Relaxed point defects in NaAlSiTeSSe2 (P1)

Each is one defect in a periodic cell, named by the atoms that it adds and removes. Nearby atoms may have rearranged, and its site needn't be the most stable one. Unless it was free, the lattice is the bulk crystal's, which may come from another functional.

Na in place of one S atom (Al7Na8S6Se14Si7Te7, charge +3), loosely relaxed in r2SCAN+rVV10:
49
Lattice="3.6935 8.9914 4.7755 -9.8021 2.8629 4.6148 -2.13 -7.9198 9.2382" pbc="T T T"
Na -0.009 0.355 0.525
Si -1.115 -1.076 3.744
Si -0.387 5.436 3.841
Te -0.272 1.29 3.853
Na -3.442 1.976 3.857
Te -6.844 1.641 3.973
S -0.579 -1.941 5.626
S 0.422 4.596 5.63
Na -3.312 -3.048 5.768
Al 0.256 0.105 6.113
Al -6.102 0.374 6.183
Al 1.111 6.674 6.18
Se -3.766 0.731 6.572
Se -2.869 7.241 6.638
Na -1.717 3.554 6.947
Se -1.464 -5.22 8.014
Se -0.63 1.079 8.136
Se 0.298 7.744 8.175
Se -6.069 7.9 8.223
Se -6.938 1.169 8.253
Si -4.718 1.634 8.462
Te -4.707 -2.475 8.556
Te -4.21 4.086 8.635
Si -3.786 8.201 8.556
S -4.721 -5.765 10.159
S -3.894 0.804 10.262
S -3.07 7.286 10.326
Na -0.666 -0.651 10.469
Na -6.294 -0.656 10.569
Al -3.912 -3.691 10.71
Al -3.256 2.902 10.781
Na -5.543 5.919 10.923
Se -8.092 -3.201 11.096
Se -1.599 -3.394 11.188
Se -0.918 3.213 11.212
Se -6.371 9.679 11.315
Se -7.228 3.155 11.363
Si -9.116 -1.935 12.565
Se -4.775 -2.884 12.816
Se -4.04 3.841 12.863
Te -8.119 0.236 13.109
Si -1.781 4.146 13.109
Si -8.193 4.219 13.137
Te -1.888 -0.048 13.262
Te -7.486 6.637 13.267
Na -3.802 1.855 15.01
S -7.602 3.379 15.043
Al -7.249 -0.453 15.417
Al -6.783 5.421 15.419

Na in place of one S atom (Al7Na8S6Se14Si7Te7, charge -1), relaxed in r2SCAN+rVV10:
49
Lattice="3.6935 8.9914 4.7755 -9.8021 2.8629 4.6148 -2.13 -7.9198 9.2382" pbc="T T T"
Na 0.255 0.956 0.79
Si -1.179 -1.008 3.778
Si -0.292 5.429 3.755
Te -0.494 1.393 4.028
Na -4.797 3.385 4.717
S -0.441 -1.925 5.575
S 0.52 4.635 5.582
Na -2.987 -3.279 5.92
Al -4.932 6.273 5.901
Al -6.293 0.36 6.063
Al 0.336 0.106 6.163
Al 1.088 6.755 6.167
Se -3.937 0.849 6.355
Na -1.664 3.244 6.567
Se -2.693 7.298 6.595
Se -1.631 -5.107 7.829
Se -6.001 7.432 7.976
Se -0.465 1.036 8.23
Se -6.994 1.268 8.155
Si -4.751 1.665 8.348
Se 0.273 7.616 8.252
Si -3.858 8.011 8.377
Te -4.815 -2.466 8.533
Te -3.983 4.053 8.534
Te -3.552 10.533 8.704
S -4.004 0.76 10.134
S -4.8 -5.741 10.154
S -3.158 7.248 10.28
Na -5.783 5.941 10.504
Na -6.773 -0.644 10.59
Al -3.967 -3.679 10.688
Al -3.244 2.809 10.73
Na 0.353 -1.123 10.873
Se -1.62 -3.471 11.092
Se -0.925 3.147 11.171
Se -7.147 3.31 11.204
Se -6.401 10.004 11.226
Se -8.052 -3.235 11.439
Se -4.688 -2.799 12.804
Se -4.031 3.773 12.791
Te -1.765 -0.062 13.137
Si -1.783 4.11 13.056
Si -8.012 4.314 13.073
Te -7.259 6.712 13.174
Te -8.11 0.099 13.255
Si -9.121 -2.298 13.471
S -7.302 3.527 14.922
Na -3.934 2.108 15.223
Al -6.612 5.628 15.504

Na in place of one Se atom (Al7Na8S7Se13Si7Te7, charge +1), relaxed in r2SCAN+rVV10:
49
Lattice="3.6935 8.9914 4.7755 -9.8021 2.8629 4.6148 -2.13 -7.9198 9.2382" pbc="T T T"
Si -1.118 -1.046 3.704
Te -0.337 1.341 3.844
Si -0.521 5.508 3.813
S -0.39 -1.928 5.523
S 0.064 4.731 5.737
S -6.02 4.752 5.674
Na -2.223 2.911 5.798
Na -8.552 3.376 5.827
Na -2.956 -3.208 5.918
Al -6.137 0.221 5.878
Al 0.365 0.137 6.069
Al 1.073 6.736 6.166
Na -2.272 6.481 6.35
Se -3.809 0.577 6.353
Al -5.562 6.808 6.519
Se -6.909 1.249 7.929
Se -0.538 1.086 8.08
Si -4.663 1.597 8.215
Se 0.306 7.644 8.258
Si -4.168 7.875 8.338
Te -3.886 4 8.413
Te -4.745 -2.457 8.465
Te -3.406 10.314 8.484
Se -6.469 7.621 8.551
S -4.623 -5.738 10.033
S -3.979 0.795 10.09
S -3.114 7.115 10.088
Na -6.683 -0.468 10.436
Al -3.97 -3.659 10.643
Na -0.328 -0.581 10.627
Al -3.13 2.826 10.639
Na -5.515 5.779 10.818
Se -0.807 3.151 11.112
Se -1.677 -3.274 11.182
Se -7.986 -3.152 11.16
Se -7.138 3.264 11.239
Se -6.413 9.843 11.187
Se -3.943 3.772 12.702
Se -4.872 -2.874 12.754
Se -11.072 -2.494 12.783
Si -1.689 4.122 12.985
Si -8.812 -2.212 13.096
Si -8.097 4.3 13.053
Te -7.358 6.7 13.228
Te -2.151 0.04 13.351
Te -8.007 0.15 13.473
S -7.466 3.5 14.94
Na -3.528 2.706 15.491
Al -6.644 5.55 15.473

Na in place of one Se atom (Al7Na8S7Se13Si7Te7, charge -1), relaxed in r2SCAN+rVV10:
49
Lattice="3.6935 8.9914 4.7755 -9.8021 2.8629 4.6148 -2.13 -7.9198 9.2382" pbc="T T T"
Si -1.13 -1.011 3.714
Si -0.445 5.511 3.788
Te -0.564 1.413 4.018
Te -6.942 1.795 4.09
Na -4.06 2.935 4.766
S -0.398 -1.907 5.526
S -6.189 4.746 5.655
S 0.211 4.751 5.686
Al -6.106 0.197 5.917
Na -8.77 3.632 5.898
Na -2.851 -3.218 6.041
Al 1.13 6.801 6.086
Al 0.277 0.165 6.171
Al -4.841 6.541 6.391
Se -3.757 0.531 6.462
Na -1.869 5.727 7.44
Si -3.629 8.204 7.93
Se -1.242 -5.197 8.056
Se -6.916 0.933 8.094
Se -5.994 7.935 8.136
Se 0.298 7.695 8.17
Se -0.463 0.924 8.314
Si -4.698 1.417 8.346
Te -4.163 3.888 8.445
Te -4.744 -2.509 8.464
S -2.947 7.173 9.84
S -4.83 -5.751 10.123
S -3.881 0.682 10.196
Na -5.589 6.187 10.471
Na -6.459 -0.56 10.632
Al -3.224 2.809 10.647
Al -3.978 -3.706 10.651
Na 0.275 -1.049 10.85
Se -7.921 -3.115 11.143
Se -0.898 3.191 11.133
Se -1.663 -3.423 11.189
Se -7.186 3.38 11.158
Se -6.364 9.925 11.187
Se -4.819 -2.716 12.685
Se -4.034 3.79 12.698
Si -1.791 4.102 13.036
Si -8.766 -2.154 13.083
Si -8.035 4.26 13.089
Te -1.915 0.018 13.168
Te -7.367 6.697 13.215
Te -7.751 0.107 13.377
S -7.22 3.499 14.937
Na -4.176 2.129 15.238
Al -6.543 5.602 15.449

Na in place of one Te atom (Al7Na8S7Se14Si7Te6, charge +1), loosely relaxed in r2SCAN+rVV10:
49
Lattice="3.6935 8.9914 4.7755 -9.8021 2.8629 4.6148 -2.13 -7.9198 9.2382" pbc="T T T"
Na -3.969 2.134 3.5
Si -1.24 -1.065 3.77
Si -0.386 5.396 3.803
Te -0.6 1.358 4.052
S -0.5 -1.972 5.575
S 0.448 4.628 5.631
S -5.976 4.841 5.702
Na -3.141 -3.31 5.877
Al -6.346 0.127 5.955
Al 0.236 0.073 6.181
Na -8.553 3.626 6.171
Al 0.99 6.775 6.156
Al -5.216 6.934 6.242
Se -4.026 0.741 6.263
Na -1.729 3.245 6.616
Se -2.912 7.362 6.732
Se -7.094 1.351 7.894
Si -4.839 1.72 8.192
Se -6.042 8.037 8.2
Se -0.53 0.96 8.282
Se 0.203 7.592 8.272
Te -4.75 -2.513 8.509
Te -4.056 4.086 8.476
Si -3.762 8.3 8.697
S -4.134 0.836 10.027
S -4.768 -5.777 10.132
Na -6.777 -0.656 10.248
S -3.281 6.989 10.399
Na -6.016 6.082 10.466
Al -3.934 -3.726 10.664
Al -3.278 2.867 10.653
Na -0.031 -0.864 10.817
Se -1.607 -3.46 11.161
Se -0.947 3.096 11.195
Se -7.232 3.324 11.169
Se -6.487 9.958 11.215
Se -7.913 -3.442 11.267
Se -4.066 3.815 12.723
Se -4.759 -2.931 12.801
Se -11.065 -2.739 12.792
Si -8.823 -2.341 13.071
Si -1.817 4.074 13.078
Si -8.072 4.225 13.099
Te -2.021 -0.059 13.187
Te -8.14 0.081 13.167
Te -7.355 6.62 13.359
Na -5.072 1.34 13.795
S -7.297 3.292 14.884
Al -6.549 5.342 15.507

Na in place of one Al atom (Al6Na8S7Se14Si7Te7, charge -2), relaxed in r2SCAN+rVV10:
49
Lattice="3.6935 8.9914 4.7755 -9.8021 2.8629 4.6148 -2.13 -7.9198 9.2382" pbc="T T T"
Si -1.186 -0.983 3.717
Si -0.41 5.492 3.762
Te -6.885 1.533 3.866
Te -0.453 1.403 3.976
S -6.357 4.456 5.36
S -0.466 -1.926 5.505
Na -8.916 3.527 5.596
S 0.236 4.675 5.631
Na -2.984 -3.251 5.899
Na -2.435 3.401 5.865
Al -6.102 0.382 6.043
Al 0.283 0.096 6.136
Na -5.215 6.569 6.194
Al 1.044 6.729 6.162
Se -3.767 0.727 6.528
Se -2.669 7.183 6.717
Se -1.421 -5.34 7.902
Se -6.921 1.269 8.129
Se -0.541 0.957 8.21
Se 0.262 7.685 8.214
Si -4.689 1.642 8.404
Si -3.79 8.07 8.447
Te -4.709 -2.502 8.499
Se -6.039 7.841 8.454
Te -3.979 4.047 8.575
S -4.714 -5.767 10.133
S -3.983 0.772 10.233
S -3.048 7.279 10.357
Na -6.62 -0.586 10.507
Na -5.637 6.032 10.645
Al -3.947 -3.704 10.683
Al -3.197 2.825 10.748
Na 0.422 -1.226 10.927
Se -8.02 -3.184 10.996
Se -7.194 3.343 11.149
Se -1.633 -3.441 11.161
Se -0.874 3.151 11.183
Se -6.429 9.908 11.223
Se -4.797 -2.727 12.696
Se -3.987 3.718 12.827
Si -8.925 -2.273 12.954
Te -8.209 0.103 13.017
Si -8.115 4.246 13.032
Te -1.756 -0.046 13.133
Si -1.743 4.091 13.077
Te -7.47 6.681 13.138
S -7.31 3.446 14.84
Na -3.599 1.805 15.337
Al -6.622 5.539 15.335

Na in place of one Al atom (Al6Na8S7Se14Si7Te7, charge -1, atomic moments summing to 0.6 μB), relaxed in r2SCAN+rVV10:
49
Lattice="3.6935 8.9914 4.7755 -9.8021 2.8629 4.6148 -2.13 -7.9198 9.2382" pbc="T T T"
Si -1.149 -1.016 3.734
Si -0.431 5.487 3.801
Te -6.821 1.624 3.877
Te -0.394 1.369 3.975
S -6.503 4.267 5.253
S -0.411 -1.978 5.51
Na -9.227 3.67 5.542
S 0.237 4.686 5.668
Na -2.967 -3.228 5.886
Na -2.2 3.18 5.901
Al 0.327 0.052 6.126
Al -6.058 0.382 6.053
Al 1.059 6.74 6.172
Na -5.251 6.234 6.436
Se -3.727 0.681 6.506
Se -2.794 7.517 6.734
Se -1.431 -5.272 7.825
Se -6.87 1.36 8.082
Se -0.532 0.91 8.186
Se 0.292 7.677 8.243
Si -4.63 1.661 8.363
Te -4.692 -2.46 8.522
Te -3.856 4.059 8.501
Se -6.154 7.834 8.506
Si -3.949 8.136 8.537
S -4.687 -5.747 10.104
S -3.961 0.815 10.212
S -3.114 7.321 10.374
Na -6.685 -0.49 10.494
Al -3.967 -3.679 10.713
Al -3.144 2.85 10.724
Na -5.63 5.92 10.65
Se -8.032 -3.183 10.942
Na 0.351 -1.217 10.909
Se -1.648 -3.433 11.188
Se -7.154 3.234 11.186
Se -0.83 3.171 11.168
Se -6.409 9.911 11.22
Se -4.812 -2.78 12.766
Se -3.957 3.797 12.766
Si -8.953 -2.318 12.886
Si -1.704 4.137 13.047
Si -8.107 4.203 13.025
Te -7.483 6.646 13.072
Te -8.096 -0.04 13.209
Te -1.804 -0.037 13.16
S -7.331 3.435 14.858
Na -3.581 2.028 15.234
Al -6.645 5.544 15.276

Al in place of one S atom (Al8Na7S6Se14Si7Te7, charge +1), relaxed in r2SCAN+rVV10:
49
Lattice="3.6935 8.9914 4.7755 -9.8021 2.8629 4.6148 -2.13 -7.9198 9.2382" pbc="T T T"
Na -0.145 0.493 0.459
Si -1.14 -1.153 3.753
Te -0.355 1.227 3.914
Si -0.596 5.44 3.951
Te -7.073 1.864 4.081
Al -5.044 4.766 5.059
S 0.146 4.618 5.752
Na -2.88 -3.329 5.97
Al 0.396 -0.075 6.053
Al -6.147 0.581 6.165
Na -1.811 2.818 6.334
Al 0.89 6.691 6.302
Al -4.944 6.932 6.362
Se -3.795 0.736 6.469
Se -2.738 7.616 6.829
Se -0.538 0.708 8.141
Se -6.83 1.596 8.181
Se -6.075 7.818 8.257
Si -4.559 1.733 8.38
Se 0.284 7.57 8.433
Te -4.679 -2.53 8.516
Te -3.644 4.089 8.569
Si -3.875 8.38 8.649
S -10.103 0.728 10.088
S -4.814 -5.836 10.16
S -3.879 0.753 10.159
Na -6.679 -0.324 10.385
Se -8.047 -3.051 10.515
S -3.205 7.512 10.471
Al -4.092 -3.774 10.715
Na -0.185 -0.952 10.703
Al -3.015 2.753 10.712
Na -5.553 5.815 10.676
Se -7.113 3.127 11.218
Se -6.545 9.766 11.18
Se -1.821 -3.422 11.319
Se -0.716 3.014 11.292
Se -11.023 -2.498 12.508
Si -8.731 -2.415 12.592
Se -3.949 3.757 12.665
Se -5.009 -2.947 12.815
Si -8.126 4.091 13.018
Te -7.614 6.55 13.015
Si -1.716 4.061 13.057
Te -8.005 -0.078 13.291
Te -2.118 -0.07 13.338
S -7.388 3.378 14.899
Al -6.698 5.511 15.19
Na -4.012 2.432 15.288

Al in place of one S atom (Al8Na7S6Se14Si7Te7, charge -1), relaxed in r2SCAN+rVV10:
49
Lattice="3.6935 8.9914 4.7755 -9.8021 2.8629 4.6148 -2.13 -7.9198 9.2382" pbc="T T T"
Si -1.176 -0.992 3.733
Si -0.314 5.435 3.769
Te -0.444 1.392 3.932
Te -7.027 1.553 3.965
Al -5.809 4.158 5.256
Na -9.187 3.701 5.466
S -0.481 -1.84 5.575
S 0.429 4.609 5.61
Al -4.968 6.608 5.744
Na -3.062 -3.21 5.895
Al 0.326 0.199 6.142
Al -6.193 0.261 6.056
Na -2.166 3.227 6.053
Al 1.098 6.705 6.16
Se -3.838 0.579 6.495
Se -2.728 7.245 6.458
Se -1.626 -5.087 7.879
Se -6.031 7.43 7.866
Se -6.951 1.112 8.17
Se -0.468 1.195 8.176
Se 0.271 7.633 8.211
Si -3.859 8.041 8.296
Si -4.715 1.513 8.386
Te -4.855 -2.533 8.56
Te -4.02 3.932 8.552
S -4.728 -5.813 10.156
S -3.98 0.693 10.23
S -3.167 7.185 10.175
Na -5.789 5.983 10.449
Al -3.964 -3.736 10.698
Na -6.593 -0.679 10.653
Al -3.244 2.764 10.761
Na 0.296 -1.01 10.905
Se -1.628 -3.435 11.09
Se -0.919 3.146 11.176
Se -7.15 3.405 11.193
Se -6.389 9.947 11.217
Se -8.035 -3.171 11.585
Se -4.7 -2.844 12.8
Se -4.022 3.661 12.858
Te -8.198 0.344 13.135
Si -1.783 4.041 13.094
Si -8.015 4.391 13.076
Te -1.749 -0.073 13.154
Te -7.169 6.76 13.237
Si -9.218 -1.998 13.342
S -7.321 3.565 14.933
Na -3.669 1.99 15.371
Al -6.582 5.624 15.538

Al in place of one S atom (Al8Na7S6Se14Si7Te7, charge -3), relaxed in r2SCAN+rVV10:
49
Lattice="3.6935 8.9914 4.7755 -9.8021 2.8629 4.6148 -2.13 -7.9198 9.2382" pbc="T T T"
Na 0.363 0.959 0.875
Si -1.206 -1.027 3.748
Si -0.306 5.433 3.724
Te -0.68 1.396 4.1
Te -6.446 2.336 4.472
Na -3.461 3.156 5.379
S -0.446 -1.939 5.538
S 0.401 4.597 5.556
Na -2.954 -3.343 5.882
Al -4.906 6.483 5.958
Al -6.138 0.37 6.108
Al 1.097 6.668 6.129
Al 0.271 0.107 6.177
Al -6.524 4.482 6.196
Se -2.623 7.026 6.42
Se -3.751 0.468 6.673
Se -1.44 -5.174 7.799
Se -5.924 7.651 7.927
Si -3.656 8.355 8.142
Se 0.265 7.525 8.214
Se -0.432 0.908 8.316
Se -6.886 1.017 8.327
Te -4.765 -2.597 8.435
Si -4.662 1.453 8.507
Te -3.924 3.882 8.605
S -3.134 7.389 10.125
S -4.724 -5.824 10.194
S -3.883 0.621 10.325
Na -5.715 6.047 10.299
Al -3.926 -3.726 10.627
Na -6.402 -0.713 10.699
Na 0.392 -1.145 10.816
Al -3.148 2.7 10.784
Se -1.606 -3.492 11.082
Se -7.959 -3.126 11.087
Se -7.185 3.337 11.117
Se -0.832 3.056 11.22
Se -6.384 9.988 11.209
Se -4.711 -2.739 12.659
Se -3.968 3.619 12.842
Te -1.667 -0.099 13.109
Si -1.732 3.983 13.104
Si -8 4.232 13.052
Te -7.322 6.659 13.072
Si -8.904 -2.315 13.229
Te -8.022 0.109 13.156
S -7.178 3.489 14.89
Al -6.531 5.629 15.36
Na -4.246 2.288 15.552

Al in place of one S atom (Al8Na7S6Se14Si7Te7, charge +2, atomic moments summing to 0.5 μB), relaxed in r2SCAN+rVV10:
49
Lattice="3.6935 8.9914 4.7755 -9.8021 2.8629 4.6148 -2.13 -7.9198 9.2382" pbc="T T T"
Na -0.127 0.459 0.607
Si -1.146 -1.165 3.779
Te -0.368 1.22 3.927
Te -7.054 1.807 4.047
Si -0.52 5.431 3.975
Al -4.861 4.697 5.082
S -0.345 -2.127 5.526
S 0.205 4.587 5.769
Na -2.957 -3.293 5.915
Al 0.396 -0.071 6.073
Al -6.164 0.518 6.14
Al -5.013 7.173 6.227
Al 0.931 6.67 6.315
Se -3.813 0.753 6.425
Na -1.735 2.78 6.406
Se -2.765 7.554 6.745
Se -0.506 0.743 8.169
Se -6.876 1.52 8.156
Se -6.095 7.856 8.199
Si -4.611 1.722 8.333
Te -3.783 4.118 8.417
Se 0.274 7.578 8.413
Te -4.673 -2.486 8.528
Si -3.867 8.333 8.603
S -4.824 -5.813 10.108
S -3.876 0.823 10.132
Na -6.615 -0.383 10.347
S -3.198 7.442 10.405
Al -3.055 2.845 10.646
Na -5.605 5.826 10.645
Al -4.066 -3.776 10.696
Se -8.017 -3.167 10.738
Na -0.275 -0.837 10.747
Se -7.104 3.115 11.23
Se -0.752 3.092 11.215
Se -6.512 9.718 11.233
Se -1.801 -3.437 11.324
Se -11.053 -2.555 12.616
Se -3.964 3.856 12.617
Si -8.791 -2.376 12.724
Se -4.961 -2.9 12.82
Si -1.725 4.116 13.017
Si -8.084 4.079 13.051
Te -7.497 6.524 13.126
Te -8.111 -0.004 13.195
Te -2.088 -0.063 13.356
S -7.382 3.306 14.934
Na -3.995 2.382 15.222
Al -6.688 5.414 15.314

Al in place of one S atom (Al8Na7S6Se14Si7Te7, charge -2, atomic moments summing to 0.3 μB), relaxed in r2SCAN+rVV10:
49
Lattice="3.6935 8.9914 4.7755 -9.8021 2.8629 4.6148 -2.13 -7.9198 9.2382" pbc="T T T"
Na 0.302 0.862 0.805
Si -1.206 -1.04 3.744
Si -0.305 5.418 3.752
Te -0.604 1.374 4.051
Te -6.591 2.241 4.518
Na -3.293 3.043 5.346
S -0.471 -1.945 5.547
S 0.371 4.59 5.592
Na -3.013 -3.313 5.835
Al -6.34 4.5 5.939
Al -5.016 6.667 6.114
Al 1.087 6.66 6.144
Al 0.276 0.095 6.166
Al -6.144 0.312 6.194
Se -2.695 7.05 6.456
Se -3.76 0.469 6.672
Se -1.451 -5.168 7.775
Se -5.903 7.877 8.051
Se 0.255 7.562 8.213
Se -0.45 0.91 8.292
Si -3.577 8.352 8.254
Se -6.882 1.029 8.374
Te -4.709 -2.596 8.472
Si -4.649 1.469 8.516
Te -3.918 3.892 8.59
S -4.701 -5.845 10.181
S -3.098 7.323 10.19
S -3.855 0.644 10.325
Na -5.714 6.044 10.327
Al -3.883 -3.762 10.642
Na -6.364 -0.732 10.701
Na 0.302 -1.066 10.778
Al -3.14 2.728 10.783
Se -1.563 -3.508 11.118
Se -7.98 -3.148 11.051
Se -7.181 3.316 11.118
Se -0.822 3.07 11.21
Se -6.392 9.94 11.225
Se -4.705 -2.769 12.658
Se -3.952 3.658 12.838
Si -8.019 4.23 13.032
Si -8.967 -2.265 13.063
Te -1.707 -0.108 13.136
Si -1.711 3.996 13.102
Te -7.356 6.661 13.06
Te -8.015 0.094 13.178
S -7.204 3.477 14.875
Al -6.559 5.615 15.312
Na -4.249 2.257 15.496

Al in place of one Se atom (Al8Na7S7Se13Si7Te7, charge +1), relaxed in r2SCAN+rVV10:
49
Lattice="3.6935 8.9914 4.7755 -9.8021 2.8629 4.6148 -2.13 -7.9198 9.2382" pbc="T T T"
Si -1.201 -1.06 3.707
Te -0.487 1.347 3.89
Te -6.809 1.358 3.899
Si -0.97 5.667 4.003
Na -3.205 3.061 5.299
S -6.125 4.56 5.379
Na -8.788 3.356 5.681
Na -2.731 -3.436 5.975
Al 0.378 0.076 6.026
Al -5.014 6.47 5.96
Al -5.988 0.282 6.134
S -0.711 4.987 6.081
Al 0.633 6.873 6.443
Se 2.99 7.01 6.415
Al -2.524 6.627 6.457
Se -3.657 0.595 6.593
Se -5.685 7.516 8.04
Se -0.474 0.878 8.117
Se -6.804 1.398 8.084
Te -4.412 -2.499 8.445
Si -4.547 1.662 8.394
Te -3.742 4.042 8.533
Si -3.422 7.825 8.482
Se 0.224 7.611 8.63
S -10.059 0.858 9.993
S -4.513 -5.741 10.112
S -3.907 0.824 10.259
Na -6.599 -0.415 10.419
Na 0.022 -0.882 10.515
S -2.997 7.183 10.507
Na -5.556 5.862 10.577
Al -3.828 -3.653 10.672
Al -3.006 2.837 10.73
Se -8.038 -3.075 10.856
Se -7.105 3.264 11.1
Se -0.686 2.939 11.243
Se -1.684 -3.098 11.698
Se -5.151 -2.796 12.494
Se -11.117 -2.592 12.579
Se -3.787 3.924 12.717
Si -8.867 -2.298 12.863
Si -1.518 4.105 13.024
Si -8.05 4.176 12.967
Te -7.474 6.627 13.04
Te -8.092 0.046 13.206
Te -2.998 0.207 13.87
S -7.268 3.383 14.805
Al -6.666 5.502 15.256
Na -3.551 3.103 15.542

Al in place of one Se atom (Al8Na7S7Se13Si7Te7, charge +3), relaxed in r2SCAN+rVV10:
49
Lattice="3.6935 8.9914 4.7755 -9.8021 2.8629 4.6148 -2.13 -7.9198 9.2382" pbc="T T T"
Si 0.118 5.402 3.515
Si -1.363 -0.942 3.785
Te -0.582 1.408 3.875
Te -7.037 1.695 4.095
S 1.229 4.557 5.238
S -5.856 4.83 5.464
S -0.696 -1.805 5.592
Na -2.553 3.134 5.86
Na -8.562 3.685 6.029
Al 0.244 0.245 6.074
Al -6.207 0.387 6.206
Al 1.162 6.678 6.23
Se -3.848 0.583 6.544
Se -3.209 7.469 6.844
Se -0.601 1.262 8.058
Se 0.109 7.615 8.087
Se -6.902 1.328 8.28
Te -4.781 -2.612 8.544
Si -4.633 1.591 8.459
Te -3.878 3.986 8.658
Si -4.255 8.357 8.7
Na -1.847 -1.201 8.892
Al -6.688 8.803 9.108
S -3.847 0.62 10.218
S -4.663 -5.834 10.255
Na -6.541 -0.69 10.408
S -3.397 7.374 10.395
Na 0.467 5.568 10.479
Al -3.859 -3.777 10.714
Se -1.442 -3.518 10.831
Al -3.03 2.669 10.763
Se -7.964 -3.332 11.029
Se -7.253 3.272 11.193
Na -5.27 5.484 11.243
Se -0.732 3.024 11.28
Se -6.278 9.789 11.437
Se -11.102 -2.661 12.681
Se -4.273 -2.682 12.872
Si -8.864 -2.318 12.855
Te -8.232 0.155 12.912
Se -3.895 3.438 12.883
Te -0.935 -0.215 12.959
Si -1.675 3.932 13.148
Si -8.139 4.252 13.071
Te -7.365 6.651 13.231
Al -7.119 -1.077 14.78
S -7.483 3.361 14.889
Al -6.633 5.375 15.387
Na -3.702 2.316 15.612

Al in place of one Se atom (Al8Na7S7Se13Si7Te7, charge -1), relaxed in r2SCAN+rVV10:
49
Lattice="3.6935 8.9914 4.7755 -9.8021 2.8629 4.6148 -2.13 -7.9198 9.2382" pbc="T T T"
Si -1.229 -0.942 3.728
Si -0.335 5.486 3.721
Te -0.498 1.453 3.91
S -0.702 -1.768 5.634
S 0.256 4.65 5.604
S -6.007 5.032 5.716
Al -6.129 0.18 5.941
Na -2.533 3.762 5.964
Al 1.188 6.67 6.029
Al 0.186 0.254 6.124
Na -8.387 3.41 6.08
Se -3.858 0.881 6.329
Se -2.773 6.925 6.454
Se 0.247 7.734 8.002
Se -6.969 1.06 8.054
Se -0.6 1.173 8.194
Si -4.756 1.587 8.312
Al -6.159 8.253 8.426
Te -4.602 -2.55 8.469
Si -3.83 7.464 8.466
Te -4.195 4.01 8.646
Te -3.617 10.104 8.561
S -4.723 -5.805 10.098
S -3.951 0.72 10.109
Na 0.185 5.883 10.298
S -2.661 6.964 10.308
Na -0.108 -0.933 10.388
Na -6.398 -0.851 10.499
Al -3.844 -3.786 10.631
Al -3.241 2.783 10.738
Na -5.357 6.09 11.024
Se -1.532 -3.458 11.128
Se -0.909 3.146 11.138
Se -7.983 -3.416 11.247
Se -7.278 3.459 11.167
Se -6.368 9.83 11.315
Se -4.712 -2.739 12.598
Se -11.083 -2.678 12.838
Se -4 3.692 12.839
Te -8.077 0.143 12.918
Si -8.829 -2.256 13.053
Te -1.723 -0.038 13.074
Si -1.742 4.071 13.056
Si -8.147 4.36 13.07
Te -7.393 6.747 13.381
S -7.44 3.425 14.862
Al -7.347 -0.691 15.374
Na -3.571 1.701 15.392
Al -6.629 5.429 15.53

Al in place of one Se atom (Al8Na7S7Se13Si7Te7, charge -3), loosely relaxed in r2SCAN+rVV10:
49
Lattice="3.6935 8.9914 4.7755 -9.8021 2.8629 4.6148 -2.13 -7.9198 9.2382" pbc="T T T"
Si -0.452 5.449 3.737
Si -1.303 -1.039 3.769
Te -0.466 1.342 3.948
Te -6.87 1.641 3.98
S -0.472 -1.96 5.548
S 0.225 4.544 5.544
S -6.183 4.806 5.555
Na -2.427 3.196 5.74
Na -3.153 -3.338 5.767
Na -8.705 3.315 5.917
Al 0.289 0.079 6.112
Al -4.952 6.698 6.139
Al -6.103 0.519 6.211
Al 0.219 6.75 6.346
Se 2.867 7.018 6.569
Se -3.778 0.767 6.682
Al -2.474 6.769 6.737
Se -1.373 -5.416 8.013
Se -5.957 7.806 8.108
Se -0.489 0.933 8.212
Te -3.384 4.678 8.205
Se -6.89 1.355 8.304
Te -4.739 -2.541 8.391
Si -3.64 8.065 8.488
Se 0.119 7.8 8.551
Si -4.586 1.618 8.702
S -4.845 -5.773 10
S -3.819 0.442 10.357
Al -3.261 2.79 10.366
Na -5.546 5.878 10.371
Al -4.009 -3.729 10.581
Na -6.405 -0.582 10.607
S -3.248 7.494 10.577
Na 0.211 -1.04 10.894
Se -1.692 -3.455 11.102
Se -8.015 -3.134 11.054
Se -0.906 3.056 11.062
Se -7.185 3.332 11.13
Se -4.041 3.744 12.508
Se -4.85 -2.825 12.633
Si -1.818 4.059 12.893
Si -8.916 -2.211 12.982
Si -8.066 4.247 13.03
Te -1.853 -0.076 13.128
Te -7.392 6.669 13.133
Te -8.121 0.136 13.16
S -7.276 3.433 14.854
Na -3.612 1.925 15.421
Al -6.621 5.537 15.364

Al in place of one Se atom (Al8Na7S7Se13Si7Te7, charge +2, atomic moments summing to 0.4 μB), relaxed in r2SCAN+rVV10:
49
Lattice="3.6935 8.9914 4.7755 -9.8021 2.8629 4.6148 -2.13 -7.9198 9.2382" pbc="T T T"
Si -1.201 -1.057 3.702
Te -6.828 1.34 3.844
Te -0.479 1.345 3.889
Si -0.972 5.67 3.997
Na -3.171 2.979 5.197
S -6.058 4.513 5.415
Na -8.797 3.377 5.728
Na -2.731 -3.443 5.971
Al 0.378 0.072 6.033
Al -5.949 0.25 6.074
S -0.73 5.007 6.088
Al -5.185 6.468 6.127
Al 0.655 6.879 6.432
Se 2.999 7.012 6.409
Al -2.434 6.709 6.483
Se -3.636 0.575 6.56
Se -6.806 1.366 8.008
Se -0.468 0.878 8.121
Se -5.823 7.494 8.168
Si -4.554 1.654 8.344
Te -4.419 -2.471 8.445
Te -3.751 4.036 8.474
Si -3.571 7.857 8.476
Se 0.213 7.607 8.616
S -10.075 0.856 9.989
S -4.528 -5.721 10.103
S -3.912 0.852 10.223
Na -6.594 -0.391 10.391
S -2.96 7.141 10.398
Na -0.035 -0.809 10.52
Al -3.845 -3.638 10.668
Al -2.99 2.859 10.691
Na -5.499 5.764 10.686
Se -8.013 -3.067 10.874
Se -7.1 3.21 11.121
Se -0.673 2.964 11.23
Se -1.692 -3.085 11.693
Se -5.157 -2.775 12.51
Se -11.063 -2.572 12.631
Se -3.784 3.942 12.679
Si -8.809 -2.317 12.892
Si -1.515 4.131 13.008
Si -8.038 4.16 12.979
Te -7.45 6.611 13.055
Te -7.988 0.026 13.313
Te -3.026 0.223 13.868
S -7.266 3.387 14.833
Al -6.656 5.509 15.283
Na -3.578 3.118 15.471
